Relaxed surfaces of CuIr2B (P63/mmc)

Miller indices refer to the conventional cell with roughly a = 2.8 Å, c = 14.5 Å. A slab's termination, or an adsorbate's site, needn't be the most stable one. Unless it was free, the lattice is the bulk crystal's, which may come from another functional.

A (0001) slab with H2O added as an adsorbate (B14Cu14H2Ir28O), relaxed in r2SCAN with the first 28 atoms held:
59
Lattice="-1.3768 7.1542 0 -6.8841 2.3847 0 0 0 26.6673" pbc="T T F"
Cu 0 0 5.94
Cu -4.13 2.385 5.94
Cu -1.377 2.385 5.94
Cu -5.507 4.769 5.94
Cu -2.754 4.769 5.94
Cu -6.884 7.154 5.94
Cu -4.13 7.154 5.94
Ir -2.754 1.59 8.055
Ir -6.884 3.975 8.055
Ir -4.13 3.975 8.055
Ir -1.377 3.975 8.055
Ir -5.507 6.359 8.055
Ir -2.754 6.359 8.055
Ir -6.884 8.744 8.055
B 0 0 9.532
B -4.13 2.385 9.532
B -1.377 2.385 9.532
B -5.507 4.769 9.532
B -2.754 4.769 9.532
B -6.884 7.154 9.532
B -4.13 7.154 9.532
Ir -2.754 1.59 11.013
Ir -6.884 3.975 11.013
Ir -4.13 3.975 11.013
Ir -1.377 3.975 11.013
Ir -5.507 6.359 11.013
Ir -2.754 6.359 11.013
Ir -6.884 8.744 11.013
Cu -2.755 4.77 13.15
Cu -4.132 2.352 13.171
Cu -1.377 2.386 13.152
Cu -5.506 4.769 13.152
Cu -6.854 7.169 13.17
Cu -4.159 7.173 13.171
Cu -1.38 7.153 13.152
Ir -1.371 0.796 15.279
Ir -5.511 3.185 15.277
Ir -2.752 3.185 15.278
Ir -6.887 5.56 15.278
Ir -4.128 5.56 15.278
Ir -1.38 5.564 15.275
Ir -5.508 7.95 15.366
B -4.133 2.434 16.814
B -1.388 2.376 16.807
B -5.514 4.78 16.808
B -2.753 4.773 16.802
B -6.925 7.129 16.817
B -4.09 7.128 16.816
B -8.252 9.533 16.807
Ir -5.512 7.946 18.244
Ir -1.359 0.788 18.273
Ir -5.52 3.198 18.271
Ir -2.753 3.194 18.273
Ir -6.904 5.543 18.272
Ir -4.124 5.548 18.275
Ir -1.401 5.557 18.271
O -5.431 7.966 20.496
H -3.592 1.649 20.66
H -4.774 7.27 20.661

A (0001) slab with H2O added as an adsorbate (B14Cu14H2Ir28O), relaxed in r2SCAN with the first 28 atoms held:
59
Lattice="-1.3768 7.1542 0 -6.8841 2.3847 0 0 0 26.6673" pbc="T T F"
Ir -1.377 0.795 5.894
Ir -5.507 3.18 5.894
Ir -2.754 3.18 5.894
Ir -6.884 5.564 5.894
Ir -4.13 5.564 5.894
Ir -1.377 5.564 5.894
Ir -5.507 7.949 5.894
B 0 0 7.353
B -4.13 2.385 7.353
B -1.377 2.385 7.353
B -5.507 4.769 7.353
B -2.754 4.769 7.353
B -6.884 7.154 7.353
B -4.13 7.154 7.353
Ir -1.377 0.795 8.885
Ir -5.507 3.18 8.885
Ir -2.754 3.18 8.885
Ir -6.884 5.564 8.885
Ir -4.13 5.564 8.885
Ir -1.377 5.564 8.885
Ir -5.507 7.949 8.885
Cu 0 0 11.013
Cu -4.13 2.385 11.013
Cu -1.377 2.385 11.013
Cu -5.507 4.769 11.013
Cu -2.754 4.769 11.013
Cu -6.884 7.154 11.013
Cu -4.13 7.154 11.013
Ir -2.751 1.589 13.16
Ir -6.884 3.972 13.162
Ir -4.13 3.974 13.159
Ir -1.376 3.975 13.159
Ir -5.505 6.358 13.156
Ir -2.75 6.359 13.161
Ir -6.884 8.745 13.163
B -4.133 2.376 14.638
B -1.363 2.383 14.639
B -5.516 4.763 14.635
B -2.758 4.779 14.638
B -4.118 7.147 14.635
B -6.882 7.164 14.633
B -6.883 2.385 14.651
Ir -2.747 1.587 16.099
Ir -6.88 3.964 16.137
Ir -4.133 3.97 16.099
Ir -1.375 3.982 16.098
Ir -5.508 6.359 16.088
Ir -2.743 6.364 16.135
Ir -6.892 8.747 16.134
Cu -4.077 2.397 18.219
Cu -1.412 2.426 18.209
Cu -2.764 4.728 18.214
Cu -5.452 4.813 18.213
Cu -6.87 7.083 18.219
Cu -4.197 7.171 18.207
Cu -8.206 9.506 18.304
O -0.144 0.1 20.453
H -7.051 3.437 20.614
H -2.428 6.953 20.599

A (0001) slab with NH3 added as an adsorbate (B14Cu14H3Ir28N), relaxed in r2SCAN with the first 28 atoms held:
60
Lattice="-1.3768 7.1542 0 -6.8841 2.3847 0 0 0 26.6673" pbc="T T F"
Cu 0 0 5.94
Cu -4.13 2.385 5.94
Cu -1.377 2.385 5.94
Cu -5.507 4.769 5.94
Cu -2.754 4.769 5.94
Cu -6.884 7.154 5.94
Cu -4.13 7.154 5.94
Ir -2.754 1.59 8.055
Ir -6.884 3.975 8.055
Ir -4.13 3.975 8.055
Ir -1.377 3.975 8.055
Ir -5.507 6.359 8.055
Ir -2.754 6.359 8.055
Ir -6.884 8.744 8.055
B 0 0 9.532
B -4.13 2.385 9.532
B -1.377 2.385 9.532
B -5.507 4.769 9.532
B -2.754 4.769 9.532
B -6.884 7.154 9.532
B -4.13 7.154 9.532
Ir -2.754 1.59 11.013
Ir -6.884 3.975 11.013
Ir -4.13 3.975 11.013
Ir -1.377 3.975 11.013
Ir -5.507 6.359 11.013
Ir -2.754 6.359 11.013
Ir -6.884 8.744 11.013
Cu -6.884 7.154 13.148
Cu -0.03 0.02 13.171
Cu -1.379 2.348 13.171
Cu -4.13 2.384 13.152
Cu -5.508 4.77 13.152
Cu -2.753 4.77 13.152
Cu -4.098 7.17 13.171
Ir -5.501 3.18 15.279
Ir -2.757 3.185 15.279
Ir -6.883 5.57 15.276
Ir -4.133 5.559 15.279
Ir -1.373 5.56 15.276
Ir -5.513 7.948 15.276
Ir -1.377 0.795 15.384
B -4.118 2.379 16.805
B -1.377 2.435 16.815
B -5.519 4.761 16.805
B -2.755 4.783 16.805
B -4.173 7.129 16.815
B -6.884 7.154 16.8
B -8.218 9.514 16.815
Ir -1.377 0.795 18.257
Ir -5.482 3.176 18.272
Ir -2.763 3.204 18.272
Ir -4.146 5.544 18.272
Ir -1.363 5.547 18.271
Ir -6.876 5.585 18.271
Ir -5.529 7.946 18.271
N -1.377 0.795 20.405
H -0.514 1.21 20.746
H -2.168 1.334 20.746
H -2.825 6.994 20.746

A (0001) slab with NH3 added as an adsorbate (B14Cu14H3Ir28N), relaxed in r2SCAN with the first 28 atoms held:
60
Lattice="-1.3768 7.1542 0 -6.8841 2.3847 0 0 0 26.6673" pbc="T T F"
Ir -1.377 0.795 5.894
Ir -5.507 3.18 5.894
Ir -2.754 3.18 5.894
Ir -6.884 5.564 5.894
Ir -4.13 5.564 5.894
Ir -1.377 5.564 5.894
Ir -5.507 7.949 5.894
B 0 0 7.353
B -4.13 2.385 7.353
B -1.377 2.385 7.353
B -5.507 4.769 7.353
B -2.754 4.769 7.353
B -6.884 7.154 7.353
B -4.13 7.154 7.353
Ir -1.377 0.795 8.885
Ir -5.507 3.18 8.885
Ir -2.754 3.18 8.885
Ir -6.884 5.564 8.885
Ir -4.13 5.564 8.885
Ir -1.377 5.564 8.885
Ir -5.507 7.949 8.885
Cu 0 0 11.013
Cu -4.13 2.385 11.013
Cu -1.377 2.385 11.013
Cu -5.507 4.769 11.013
Cu -2.754 4.769 11.013
Cu -6.884 7.154 11.013
Cu -4.13 7.154 11.013
Ir -2.75 1.59 13.164
Ir -6.886 3.977 13.164
Ir -4.13 3.974 13.161
Ir -1.378 3.971 13.164
Ir -5.508 6.359 13.161
Ir -2.754 6.36 13.161
Ir -6.884 8.744 13.157
B -6.884 2.4 14.635
B -4.117 2.377 14.635
B -5.516 4.758 14.64
B -2.74 4.768 14.64
B -6.897 7.146 14.635
B -4.136 7.167 14.64
B -1.377 2.385 14.658
Ir -2.744 1.597 16.146
Ir -6.896 3.979 16.146
Ir -4.124 3.971 16.097
Ir -1.375 3.962 16.146
Ir -5.514 6.355 16.097
Ir -2.754 6.367 16.097
Ir -6.884 8.744 16.084
Cu -4.216 2.416 18.214
Cu -5.445 4.785 18.217
Cu -2.798 4.816 18.217
Cu -4.148 7.092 18.217
Cu -1.361 7.064 18.214
Cu -6.814 7.213 18.214
Cu -1.377 2.385 18.34
N -1.377 2.385 20.382
H -0.724 1.694 20.737
H -2.301 2.165 20.737
H -1.105 3.295 20.737
